Relaxed crystal structures

Zn2Ta2O7 (C2/m), relaxed in r2SCANh:
{"group": "C2/m", "cell": {"a": 6.705, "b": 8.5, "c": 5.319, "beta": 103.97}, "sites": [["Zn", "4g", 0, 0.3144, 0], ["Ta", "4i", 0.2498, 0, 0.397], ["O", "2c", 0, 0, 0.5], ["O", "4i", 0.4518, 0, 0.7267], ["O", "8j", 0.2129, 0.1812, 0.207]]}

Zn8Ta7O24(PO4) (Pm), relaxed in r2SCANh:
{"group": "Pm", "cell": {"a": 6.625, "b": 8.538, "c": 10.527, "beta": 103.97}, "sites": [["Zn", "2c", 0, 0.299, 0.003], ["Zn", "2c", -0.0374, 0.3169, 0.494], ["Zn", "2c", 0.5161, 0.1841, -0.0175], ["Zn", "2c", 0.5095, 0.1853, 0.4799], ["P", "1a", 0.199, 0, 0.196], ["Ta", "1a", 0.7291, 0, 0.2773], ["Ta", "1a", 0.2279, 0, 0.6725], ["Ta", "1a", 0.7308, 0, 0.7822], ["Ta", "1b", 0.7591, 0.5, 0.1897], ["Ta", "1b", 0.2606, 0.5, 0.2992], ["Ta", "1b", 0.7454, 0.5, 0.7001], ["Ta", "1b", 0.243, 0.5, 0.8129], ["O", "1a", 0.0151, 0, 0.2664], ["O", "1a", -0.0162, 0, 0.7343], ["O", "1b", 0.5033, 0.5, 0.2358], ["O", "1b", 0.495, 0.5, 0.7573], ["O", "1a", 0.4041, 0, 0.3073], ["O", "1a", 0.5927, 0, 0.0995], ["O", "1a", 0.4359, 0, 0.8346], ["O", "1a", 0.5331, 0, 0.6064], ["O", "1b", 0.9475, 0.5, 0.3637], ["O", "1b", 0.0578, 0.5, 0.1342], ["O", "1b", 0.9441, 0.5, 0.8664], ["O", "1b", 0.0495, 0.5, 0.6462], ["O", "2c", 0.1864, 0.1489, 0.1164], ["O", "2c", 0.7431, 0.1792, 0.3781], ["O", "2c", 0.1789, 0.1825, 0.5826], ["O", "2c", 0.773, 0.1796, 0.8809], ["O", "2c", 0.7299, 0.3192, 0.0938], ["O", "2c", 0.2988, 0.3219, 0.3942], ["O", "2c", 0.7178, 0.3215, 0.5994], ["O", "2c", 0.278, 0.3173, 0.9109]]}

Zn8Ta7O24(HCO3) (Pm), relaxed in r2SCANh:
{"group": "Pm", "cell": {"a": 6.75, "b": 8.297, "c": 10.705, "beta": 104.35}, "sites": [["Zn", "2c", 0, 0.2919, 0.008], ["Zn", "2c", -0.0255, 0.3113, 0.4952], ["Zn", "2c", 0.4834, 0.1855, 0.0141], ["Zn", "2c", 0.4778, 0.21, 0.5234], ["C", "1a", 0.2291, 0, 0.1506], ["H", "1a", 0.3662, 0, 0.2308], ["Ta", "1a", 0.8257, 0, 0.2622], ["Ta", "1a", 0.2394, 0, 0.6875], ["Ta", "1a", 0.7395, 0, 0.7851], ["Ta", "1b", 0.7679, 0.5, 0.1893], ["Ta", "1b", 0.2689, 0.5, 0.289], ["Ta", "1b", 0.7632, 0.5, 0.6956], ["Ta", "1b", 0.2572, 0.5, 0.7929], ["O", "1a", 0.0645, 0, 0.2074], ["O", "1a", -0.0139, 0, 0.7214], ["O", "1b", 0.5118, 0.5, 0.2255], ["O", "1b", 0.5019, 0.5, 0.727], ["O", "1a", 0.6173, 0, 0.1115], ["O", "1a", 0.4559, 0, 0.8381], ["O", "1a", 0.5448, 0, 0.6127], ["O", "1b", 0.9766, 0.5, 0.3509], ["O", "1b", 0.0718, 0.5, 0.1235], ["O", "1b", 0.9708, 0.5, 0.851], ["O", "1b", 0.0553, 0.5, 0.6268], ["O", "2c", 0.2261, 0.1396, 0.0795], ["O", "2c", 0.8133, 0.1772, 0.3608], ["O", "2c", 0.2177, 0.1881, 0.5905], ["O", "2c", 0.8033, 0.1875, 0.8715], ["O", "2c", 0.7413, 0.3166, 0.09], ["O", "2c", 0.3241, 0.3117, 0.3766], ["O", "2c", 0.7355, 0.3169, 0.5919], ["O", "2c", 0.3118, 0.3168, 0.887]]}

LiZn5Ta5O17(SO4) (Cc), relaxed in r2SCANh:
{"group": "Cc", "cell": {"a": 19.557, "b": 8.046, "c": 15.431, "beta": 136.93}, "sites": [["Li", "4a", 1.0335, 0.2106, 0.0234], ["Zn", "4a", 0.3158, 0.2369, 0.9945], ["Zn", "4a", 0.6497, 0.2496, 1.0193], ["Zn", "4a", -0.0054, 0.6573, -0.0023], ["Zn", "4a", 0.3605, 0.6073, 0.0146], ["Zn", "4a", 0.6664, 0.6461, -0.0082], ["S", "4a", 0.0684, 0.9447, 0.1932], ["Ta", "4a", 0.3864, 0.9283, 0.2057], ["Ta", "4a", 0.7167, 0.9235, 0.2194], ["Ta", "4a", 0.2973, 1.0386, 0.3016], ["Ta", "4a", 0.6257, 0.9969, 0.3186], ["Ta", "4a", 0.9324, 1.0224, 0.2672], ["O", "4a", 0.1679, 0.9697, 0.2453], ["O", "4a", 0.4958, 0.0206, 0.2465], ["O", "4a", 0.8286, -0.0052, 0.25], ["O", "4a", 0.0734, 0.9997, 0.2873], ["O", "4a", 0.4146, 1.0598, 0.3397], ["O", "4a", 0.757, 1.0393, 0.3618], ["O", "4a", 0.2604, 0.8834, 0.169], ["O", "4a", 0.5964, 0.8812, 0.1815], ["O", "4a", 0.8838, 0.9047, 0.1267], ["O", "4a", -0.0058, 0.0442, 0.0753], ["O", "4a", 0.2932, 0.0503, 0.0581], ["O", "4a", 0.6295, 0.0769, 0.0849], ["O", "4a", 0.3166, 0.2438, 0.3786], ["O", "4a", 0.6808, 0.1888, 0.4186], ["O", "4a", -0.0137, 0.2404, 0.3718], ["O", "4a", 0.0436, 0.7668, 0.1587], ["O", "4a", 0.3871, 0.7202, 0.1468], ["O", "4a", 0.7004, 0.709, 0.1473], ["O", "4a", 0.3645, 0.8835, 0.4364], ["O", "4a", 0.6743, 0.8304, 0.4288], ["O", "4a", 1.0343, 0.9019, 0.4125]]}

Zn2Ta2O7 (C2/c), relaxed in r2SCANh:
{"group": "C2/c", "cell": {"a": 6.653, "b": 7.911, "c": 10.66, "beta": 100.95}, "sites": [["Zn", "4e", 0, 0.6248, 0.25], ["Zn", "4e", 0, 0.2461, 0.25], ["Ta", "8f", 0.261, 0.0477, 0.9626], ["O", "4a", 0, 0, 0], ["O", "8f", 0.4507, 0.9184, 0.0977], ["O", "8f", 0.1814, 0.2634, 0.887], ["O", "8f", 0.2231, 0.8999, 0.8242]]}

Zn8Ta7O24(NSO3) (Pm), relaxed in r2SCANh:
{"group": "Pm", "cell": {"a": 6.61, "b": 8.56, "c": 10.516, "beta": 104.33}, "sites": [["Zn", "2c", 0, 0.3038, 0.003], ["Zn", "2c", -0.0312, 0.3177, 0.4952], ["Zn", "2c", 0.5208, 0.184, -0.0197], ["Zn", "2c", 0.5053, 0.1788, 0.4711], ["S", "1a", 0.2079, 0, 0.2095], ["Ta", "1a", 0.719, 0, 0.28], ["Ta", "1a", 0.2381, 0, 0.675], ["Ta", "1a", 0.741, 0, 0.7845], ["Ta", "1b", 0.7541, 0.5, 0.1902], ["Ta", "1b", 0.2566, 0.5, 0.3013], ["Ta", "1b", 0.7369, 0.5, 0.6956], ["Ta", "1b", 0.2388, 0.5, 0.8156], ["O", "1a", 0.0247, 0, 0.2713], ["O", "1a", -0.0046, 0, 0.741], ["O", "1b", 0.5, 0.5, 0.2372], ["O", "1b", 0.4909, 0.5, 0.7604], ["N", "1a", 0.4127, 0, 0.3188], ["O", "1a", 0.5981, 0, 0.1], ["O", "1a", 0.4426, 0, 0.8402], ["O", "1a", 0.5381, 0, 0.6128], ["O", "1b", 0.9478, 0.5, 0.362], ["O", "1b", 0.0582, 0.5, 0.132], ["O", "1b", 0.9388, 0.5, 0.8632], ["O", "1b", 0.0461, 0.5, 0.6461], ["O", "2c", 0.1888, 0.1413, 0.1262], ["O", "2c", 0.7585, 0.1828, 0.3769], ["O", "2c", 0.1824, 0.1835, 0.5883], ["O", "2c", 0.7789, 0.1799, 0.8835], ["O", "2c", 0.7296, 0.3207, 0.0931], ["O", "2c", 0.2934, 0.3238, 0.3976], ["O", "2c", 0.7077, 0.3219, 0.5955], ["O", "2c", 0.2743, 0.3184, 0.917]]}

Zn8Ta7O24(NSO3) (Pm), relaxed in PBEsol:
{"group": "Pm", "cell": {"a": 6.626, "b": 8.552, "c": 10.527, "beta": 104.5}, "sites": [["Zn", "2c", 0, 0.3046, 0.003], ["Zn", "2c", -0.0347, 0.3186, 0.496], ["Zn", "2c", 0.5213, 0.1841, -0.021], ["Zn", "2c", 0.5073, 0.1771, 0.4687], ["S", "1a", 0.2094, 0, 0.209], ["Ta", "1a", 0.722, 0, 0.2791], ["Ta", "1a", 0.2389, 0, 0.6739], ["Ta", "1a", 0.7418, 0, 0.7837], ["Ta", "1b", 0.7536, 0.5, 0.1907], ["Ta", "1b", 0.2563, 0.5, 0.3014], ["Ta", "1b", 0.7367, 0.5, 0.6954], ["Ta", "1b", 0.2392, 0.5, 0.8152], ["O", "1a", 0.0241, 0, 0.2711], ["O", "1a", -0.0034, 0, 0.7414], ["O", "1b", 0.4993, 0.5, 0.2368], ["O", "1b", 0.4903, 0.5, 0.7593], ["N", "1a", 0.4152, 0, 0.3199], ["O", "1a", 0.596, 0, 0.0992], ["O", "1a", 0.4435, 0, 0.8402], ["O", "1a", 0.5365, 0, 0.6118], ["O", "1b", 0.9499, 0.5, 0.3628], ["O", "1b", 0.0575, 0.5, 0.1308], ["O", "1b", 0.9395, 0.5, 0.8632], ["O", "1b", 0.045, 0.5, 0.6455], ["O", "2c", 0.1907, 0.1431, 0.1261], ["O", "2c", 0.7579, 0.1847, 0.3752], ["O", "2c", 0.1785, 0.1843, 0.5874], ["O", "2c", 0.7797, 0.1807, 0.8834], ["O", "2c", 0.7296, 0.32, 0.093], ["O", "2c", 0.2966, 0.3234, 0.3985], ["O", "2c", 0.7082, 0.3206, 0.5952], ["O", "2c", 0.2747, 0.3177, 0.917]]}

Zn8Ta7O24(NSO3) (P1), relaxed in r2SCANh:
{"group": "P1", "cell": {"a": 6.626, "b": 8.048, "c": 10.571, "alpha": 94.69, "beta": 103.69, "gamma": 85.74}, "sites": [["Zn", "1a", 0.448, 0.794, 0.982], ["Zn", "1a", 0.4192, 0.8161, 0.4707], ["Zn", "1a", 0.9274, 0.3238, 0.9906], ["Zn", "1a", 0.9433, 0.2854, 0.4774], ["Zn", "1a", 0.537, 0.197, 0.0015], ["Zn", "1a", 0.5613, 0.2012, 0.5251], ["Zn", "1a", 0.0297, 0.6797, 0.0149], ["Zn", "1a", 0.0239, 0.7173, 0.5122], ["S", "1a", 0.2027, -0.0102, 0.2109], ["Ta", "1a", 0.2413, 0.0559, 0.712], ["Ta", "1a", 0.7227, 0.5336, 0.2081], ["Ta", "1a", 0.7355, 0.558, 0.7024], ["Ta", "1a", 0.6998, 0.9453, 0.2826], ["Ta", "1a", 0.7364, 0.9566, 0.7928], ["Ta", "1a", 0.2304, 0.4313, 0.3055], ["Ta", "1a", 0.2256, 0.4588, 0.7859], ["O", "1a", 0.0232, -0.0448, 0.2631], ["O", "1a", -0.0108, -0.0084, 0.7469], ["O", "1a", 0.4806, 0.4714, 0.2501], ["O", "1a", 0.4797, 0.5028, 0.7419], ["N", "1a", 0.4062, 0.9342, 0.3094], ["O", "1a", 0.4449, 0.9312, 0.8438], ["O", "1a", 0.9309, 0.4002, 0.3239], ["O", "1a", 0.9351, 0.429, 0.8317], ["O", "1a", 0.6042, 0.0774, 0.149], ["O", "1a", 0.5316, 0.0939, 0.6741], ["O", "1a", 0.0345, 0.511, 0.1364], ["O", "1a", 0.0293, 0.5978, 0.6647], ["O", "1a", 0.186, 0.1658, 0.1744], ["O", "1a", 0.1442, 0.2667, 0.6383], ["O", "1a", 0.6677, 0.7489, 0.1293], ["O", "1a", 0.6463, 0.7715, 0.6266], ["O", "1a", 0.7916, 0.7236, 0.3635], ["O", "1a", 0.8061, 0.7431, 0.8689], ["O", "1a", 0.3036, 0.27, 0.4215], ["O", "1a", 0.2978, 0.2466, 0.87], ["O", "1a", 0.1901, 0.8857, 0.0843], ["O", "1a", 0.2022, 0.9072, 0.5638], ["O", "1a", 0.6669, 0.4094, 0.0486], ["O", "1a", 0.7131, 0.4062, 0.5585], ["O", "1a", 0.7738, 0.0901, 0.4343], ["O", "1a", 0.7962, 0.1132, 0.934], ["O", "1a", 0.2462, 0.6201, 0.417], ["O", "1a", 0.2671, 0.6123, 0.9327]]}
